Relaxed structures: P63/mmc TaS2(0001) on Pm-3m YMg(100)

15 cells of TaS2(0001) on 10 of YMg(100), with [25-70] along [013]; the film is strained by +2.4% and −1.5% in the plane and −0.5% along its normal. The learned potential PET-MAD placed the film on the substrate, for up to three pairs of terminations. DFT then relaxed up to 6 Å on each side of the interface, with the rest of the substrate held and the rest of the film rigid, and the same atoms of each slab alone.

The interface (40 Mg, 60 S, 30 Ta and 40 Y atoms), relaxed in r2SCAN+rVV10:
170
Lattice="3.8025 11.4074 0 -11.4074 3.8025 0 0 0 38.4" pbc="T T F"
Mg -5.704 1.901 6.929
Mg -1.902 1.901 6.929
Mg -9.507 5.703 6.929
Mg -5.704 5.703 6.929
Mg -1.902 5.703 6.929
Mg 1.901 5.703 6.929
Mg -5.704 9.506 6.929
Mg -1.902 9.506 6.929
Mg 1.901 9.506 6.929
Mg -5.704 13.308 6.929
Y -0.002 0 8.873
Y -7.607 3.802 8.873
Y -3.805 3.802 8.873
Y -0.002 3.802 8.873
Y -7.607 7.605 8.873
Y -3.805 7.605 8.873
Y -0.002 7.605 8.873
Y -7.607 11.407 8.873
Y -3.805 11.407 8.873
Y -0.002 11.407 8.873
Mg -5.702 1.901 10.783
Mg -1.9 1.901 10.783
Mg -9.505 5.703 10.783
Mg -5.702 5.703 10.783
Mg -1.9 5.703 10.783
Mg -9.505 9.506 10.783
Mg -5.702 9.506 10.783
Mg -1.9 9.506 10.783
Mg 1.903 9.506 10.783
Mg -5.702 13.308 10.783
Y 0 0 12.657
Y -7.605 3.803 12.657
Y -3.803 3.803 12.657
Y 0 3.803 12.657
Y -7.605 7.605 12.657
Y -3.802 7.605 12.657
Y 0 7.605 12.657
Y -7.605 11.407 12.657
Y -3.803 11.407 12.657
Y 0 11.407 12.657
Mg -5.704 1.901 14.558
Mg -1.901 1.901 14.558
Mg -9.506 5.704 14.558
Mg -5.704 5.704 14.558
Mg -1.901 5.704 14.558
Mg 1.901 5.704 14.558
Mg -5.704 9.506 14.558
Mg -1.901 9.506 14.558
Mg 1.901 9.506 14.558
Mg -5.704 13.309 14.558
Y 0.078 3.787 16.327
Y -3.82 3.744 16.364
Y -11.34 3.842 16.43
Y -7.593 7.641 16.45
Y -3.772 7.67 16.43
Y -3.856 11.384 16.37
Y -0.042 11.357 16.383
Y -7.662 3.861 16.488
Y 0.028 7.605 16.53
Y -7.677 11.332 16.515
Mg -1.95 1.904 18.042
Mg -1.85 5.559 18.043
Mg -5.591 5.675 18.052
Mg -2.071 13.213 18.198
Mg 1.961 9.643 18.289
Mg -5.776 13.243 18.27
Mg -9.559 5.984 18.404
Mg -5.62 9.51 18.367
Mg -1.896 9.604 18.388
Mg -9.53 9.316 18.532
Y -0.006 0.144 20.229
Y -7.985 3.798 20.232
Y -4.551 3.775 20.236
Y -3.153 7.059 20.312
Y 0.229 11.782 20.276
Y -1.013 3.66 20.352
Y -6.647 7.161 20.417
Y -3.889 11.544 20.448
Y 0.283 8.001 20.46
Y -7.584 11.62 20.468
S -1.537 1.506 22.131
S -4.829 1.78 22.225
S -2.99 4.635 22.196
S -6.351 4.872 22.172
S -9.645 5.04 22.187
S 1.998 7.049 22.326
S 0.478 10.061 22.315
S -6.001 10.596 22.302
S -4.305 13.423 22.291
S -7.62 13.627 22.295
S 0.335 4.348 22.399
S -1.362 7.345 22.385
S -4.68 7.645 22.363
S -7.979 7.909 22.439
S -2.728 10.298 22.384
Ta 0.06 0.396 23.811
Ta -1.451 3.447 23.837
Ta -4.737 3.726 23.799
Ta -8.04 3.96 23.822
Ta 0.577 12.08 23.821
Ta 0.273 6.267 23.944
Ta -3.039 6.495 23.92
Ta -6.331 6.74 23.922
Ta -9.599 6.933 23.94
Ta 2.082 9.021 23.904
Ta -7.782 9.838 23.942
Ta -2.715 12.326 23.865
Ta -6.02 12.568 23.884
Ta -1.194 9.273 23.971
Ta -4.496 9.556 23.962
S -1.528 1.508 25.345
S -4.796 1.799 25.355
S 0.215 4.284 25.444
S -3.054 4.525 25.378
S -6.335 4.769 25.375
S -9.65 4.986 25.393
S 0.525 10.18 25.436
S -4.3 13.448 25.391
S -7.606 13.702 25.401
S 2.008 7.103 25.462
S -1.321 7.33 25.489
S -4.619 7.593 25.464
S -7.909 7.863 25.471
S -2.783 10.425 25.473
S -6.083 10.674 25.468
S 0.199 2.392 28.407
S -3.096 2.646 28.407
S -6.391 2.899 28.407
S -1.321 5.434 28.407
S -4.617 5.688 28.407
S -7.913 5.941 28.407
S 0.453 8.223 28.407
S -2.843 8.476 28.407
S -6.138 8.73 28.407
S -9.433 8.983 28.407
S 2.227 11.011 28.407
S -1.068 11.264 28.407
S -4.363 11.518 28.407
S -7.659 11.771 28.407
S -5.885 14.56 28.407
Ta 0.126 0.452 29.948
Ta -1.395 3.494 29.948
Ta -4.691 3.748 29.948
Ta -7.986 4.001 29.948
Ta 0.379 6.282 29.948
Ta -2.916 6.536 29.948
Ta -6.212 6.789 29.948
Ta -9.507 7.043 29.948
Ta 2.154 9.071 29.948
Ta -1.142 9.325 29.948
Ta -4.437 9.578 29.948
Ta -7.733 9.831 29.948
Ta 0.633 12.113 29.948
Ta -2.663 12.366 29.948
Ta -5.958 12.62 29.948
S 0.195 2.388 31.502
S -3.101 2.641 31.502
S -6.396 2.895 31.502
S -1.326 5.429 31.502
S -4.622 5.683 31.502
S -7.917 5.936 31.502
S 0.449 8.218 31.502
S -2.847 8.472 31.502
S -6.143 8.725 31.502
S -9.438 8.979 31.502
S 2.223 11.007 31.502
S -1.072 11.26 31.502
S -4.368 11.514 31.502
S -7.663 11.767 31.502
S -5.889 14.555 31.502

The strained slab of P63/mmc TaS2(0001) alone (60 S and 30 Ta atoms), relaxed in r2SCAN+rVV10:
90
Lattice="3.8025 11.4074 0 -11.4074 3.8025 0 0 0 22.4" pbc="T T F"
S -1.495 1.505 6.612
S -4.79 1.758 6.612
S 0.28 4.293 6.612
S -3.017 4.547 6.612
S -6.311 4.8 6.611
S -9.607 5.054 6.612
S 2.054 7.082 6.612
S -1.242 7.335 6.612
S -4.537 7.589 6.613
S -7.832 7.842 6.611
S 0.533 10.124 6.612
S -2.762 10.377 6.612
S -6.058 10.63 6.612
S -4.284 13.42 6.612
S -7.579 13.672 6.612
Ta 0.097 0.4 8.164
Ta -1.425 3.442 8.164
Ta -4.721 3.695 8.164
Ta -8.015 3.949 8.164
Ta 0.349 6.23 8.164
Ta -2.945 6.482 8.164
Ta -6.241 6.737 8.164
Ta -9.537 6.99 8.164
Ta 2.123 9.018 8.164
Ta -1.17 9.272 8.164
Ta -4.467 9.526 8.164
Ta -7.762 9.778 8.164
Ta 0.602 12.06 8.164
Ta -2.692 12.314 8.164
Ta -5.987 12.567 8.164
S -1.494 1.506 9.71
S -4.79 1.759 9.71
S 0.28 4.294 9.709
S -3.016 4.548 9.71
S -6.311 4.801 9.71
S -9.607 5.055 9.71
S 2.054 7.083 9.709
S -1.241 7.336 9.71
S -4.537 7.59 9.709
S -7.832 7.843 9.71
S 0.533 10.125 9.71
S -2.762 10.378 9.709
S -6.058 10.631 9.71
S -4.283 13.421 9.71
S -7.578 13.673 9.709
S 0.178 2.393 12.69
S -3.117 2.647 12.69
S -6.413 2.9 12.69
S -1.343 5.435 12.69
S -4.638 5.689 12.69
S -7.934 5.942 12.69
S 0.432 8.224 12.69
S -2.864 8.477 12.69
S -6.159 8.731 12.69
S -9.455 8.984 12.69
S 2.206 11.012 12.69
S -1.089 11.266 12.69
S -4.385 11.519 12.69
S -7.68 11.773 12.69
S -5.906 14.561 12.69
Ta 0.104 0.453 14.23
Ta -1.417 3.495 14.23
Ta -4.712 3.749 14.23
Ta -8.008 4.002 14.23
Ta 0.358 6.284 14.23
Ta -2.938 6.537 14.23
Ta -6.233 6.791 14.23
Ta -9.528 7.044 14.23
Ta 2.132 9.072 14.23
Ta -1.163 9.326 14.23
Ta -4.459 9.579 14.23
Ta -7.754 9.833 14.23
Ta 0.611 12.114 14.23
Ta -2.684 12.368 14.23
Ta -5.98 12.621 14.23
S 0.174 2.389 15.784
S -3.122 2.642 15.784
S -6.417 2.896 15.784
S -1.347 5.431 15.784
S -4.643 5.684 15.784
S -7.938 5.938 15.784
S 0.427 8.219 15.784
S -2.868 8.473 15.784
S -6.164 8.726 15.784
S -9.459 8.98 15.784
S 2.202 11.008 15.784
S -1.094 11.261 15.784
S -4.389 11.515 15.784
S -7.685 11.768 15.784
S -5.91 14.557 15.784

The interface (40 Mg, 60 S, 30 Ta and 40 Y atoms), relaxed in r2SCAN+rVV10:
170
Lattice="3.8025 11.4074 0 -11.4074 3.8025 0 0 0 38.4" pbc="T T F"
Y -0.003 0.002 6.99
Y -7.608 3.804 6.99
Y -3.805 3.804 6.99
Y -0.003 3.804 6.99
Y -7.608 7.607 6.99
Y -3.805 7.607 6.99
Y -0.003 7.607 6.99
Y -7.608 11.409 6.99
Y -3.805 11.409 6.99
Y -0.003 11.409 6.99
Mg -5.704 1.904 8.817
Mg -1.902 1.904 8.817
Mg -9.507 5.707 8.817
Mg -5.704 5.707 8.817
Mg -1.902 5.707 8.817
Mg 1.901 5.707 8.817
Mg -5.704 9.509 8.817
Mg -1.902 9.509 8.817
Mg 1.901 9.509 8.817
Mg -5.704 13.311 8.817
Y -0.004 0.003 10.714
Y -7.609 3.805 10.714
Y -3.807 3.805 10.714
Y -0.004 3.805 10.714
Y -7.609 7.607 10.714
Y -3.807 7.607 10.714
Y -0.004 7.607 10.714
Y -7.609 11.41 10.714
Y -3.807 11.41 10.714
Y -0.004 11.41 10.714
Mg -5.704 1.901 12.606
Mg -1.901 1.901 12.606
Mg -9.506 5.704 12.606
Mg -5.704 5.704 12.606
Mg -1.901 5.704 12.606
Mg 1.901 5.704 12.606
Mg -5.704 9.506 12.606
Mg -1.901 9.506 12.606
Mg 1.901 9.506 12.606
Mg -5.704 13.309 12.606
Y 0 0 14.508
Y -7.605 3.803 14.508
Y -3.803 3.803 14.508
Y 0 3.803 14.508
Y -7.605 7.605 14.508
Y -3.802 7.605 14.508
Y 0 7.605 14.508
Y -7.605 11.407 14.508
Y -3.803 11.407 14.508
Y 0 11.407 14.508
Mg -1.892 1.826 16.264
Mg -9.473 5.681 16.336
Mg -1.9 5.689 16.345
Mg 1.933 9.523 16.29
Mg -5.764 9.562 16.341
Mg -1.909 9.582 16.252
Mg -5.713 13.29 16.319
Mg -1.903 13.268 16.27
Mg -5.718 5.719 16.372
Mg -9.487 9.495 16.394
Y -3.775 3.662 18.131
Y -3.793 7.749 18.135
Y -0.044 7.728 18.119
Y -0.046 3.647 18.196
Y -7.551 3.758 18.231
Y 0.01 11.377 18.223
Y -3.781 11.461 18.234
Y -7.596 15.139 18.233
Y -7.611 7.621 18.36
Y -7.636 11.473 18.353
Mg -5.413 5.674 20.018
Mg -1.941 5.719 19.959
Mg 1.631 5.801 20.073
Mg -2.05 1.934 20.503
Mg -5.579 2.052 20.5
Mg -9.958 5.543 20.535
Mg 1.618 9.285 20.539
Mg -1.882 9.369 20.497
Mg -5.387 9.475 20.517
Mg -5.334 13.481 20.53
S -1.776 11.436 22.143
S -3.787 2.915 22.2
S -7.124 3.155 22.182
S -0.244 8.405 22.23
S 1.522 11.24 22.154
S -5.074 11.644 22.19
S -8.336 11.935 22.211
S -6.615 14.809 22.193
S -0.438 2.673 22.263
S -3.576 8.652 22.267
S -6.895 8.907 22.344
S 1.265 5.384 22.406
S -2.018 5.659 22.382
S -5.316 5.916 22.401
S -8.539 6.206 22.353
Ta -2.193 1.757 23.797
Ta -5.502 1.99 23.765
Ta 3.119 10.121 23.782
Ta -0.171 10.389 23.783
Ta -3.461 10.63 23.809
Ta -4.994 13.651 23.781
Ta -0.444 4.542 23.933
Ta -3.724 4.779 23.904
Ta -7.024 5.021 23.902
Ta -10.293 5.302 23.858
Ta 1.359 7.357 23.872
Ta -1.944 7.613 23.888
Ta -5.259 7.858 23.926
Ta -6.767 10.881 23.85
Ta -8.556 8.095 23.959
S -3.805 2.803 25.336
S -7.089 3.045 25.329
S 1.536 11.233 25.299
S -1.75 11.491 25.302
S -5.041 11.744 25.325
S -8.335 12.026 25.349
S -6.579 14.745 25.318
S -0.508 2.564 25.378
S 1.26 5.439 25.439
S -2.032 5.678 25.426
S -5.316 5.893 25.426
S -8.614 6.123 25.429
S -0.23 8.492 25.359
S -3.529 8.734 25.386
S -6.834 8.981 25.431
S -0.548 0.698 28.328
S -2.069 3.74 28.328
S -5.364 3.993 28.328
S -8.66 4.247 28.328
S -0.294 6.528 28.328
S -3.59 6.782 28.328
S -6.885 7.035 28.328
S -10.181 7.289 28.328
S 1.48 9.317 28.328
S -1.815 9.57 28.328
S -5.111 9.824 28.328
S -8.406 10.077 28.328
S -0.041 12.359 28.328
S -3.336 12.612 28.328
S -6.632 12.866 28.328
Ta -2.142 1.8 29.869
Ta -5.438 2.053 29.869
Ta -0.368 4.588 29.869
Ta -3.663 4.842 29.869
Ta -6.959 5.095 29.869
Ta -10.254 5.349 29.869
Ta 1.407 7.377 29.869
Ta -1.889 7.63 29.869
Ta -5.184 7.884 29.869
Ta -8.48 8.137 29.869
Ta 3.181 10.165 29.869
Ta -0.115 10.418 29.869
Ta -3.41 10.672 29.869
Ta -6.705 10.925 29.869
Ta -4.931 13.714 29.869
S -0.552 0.693 31.423
S -2.073 3.735 31.423
S -5.369 3.989 31.423
S -8.664 4.242 31.423
S -0.299 6.524 31.423
S -3.594 6.777 31.423
S -6.889 7.031 31.423
S -10.185 7.284 31.423
S 1.476 9.312 31.423
S -1.82 9.566 31.423
S -5.115 9.819 31.423
S -8.411 10.073 31.423
S -0.045 12.354 31.423
S -3.341 12.608 31.423
S -6.636 12.861 31.423
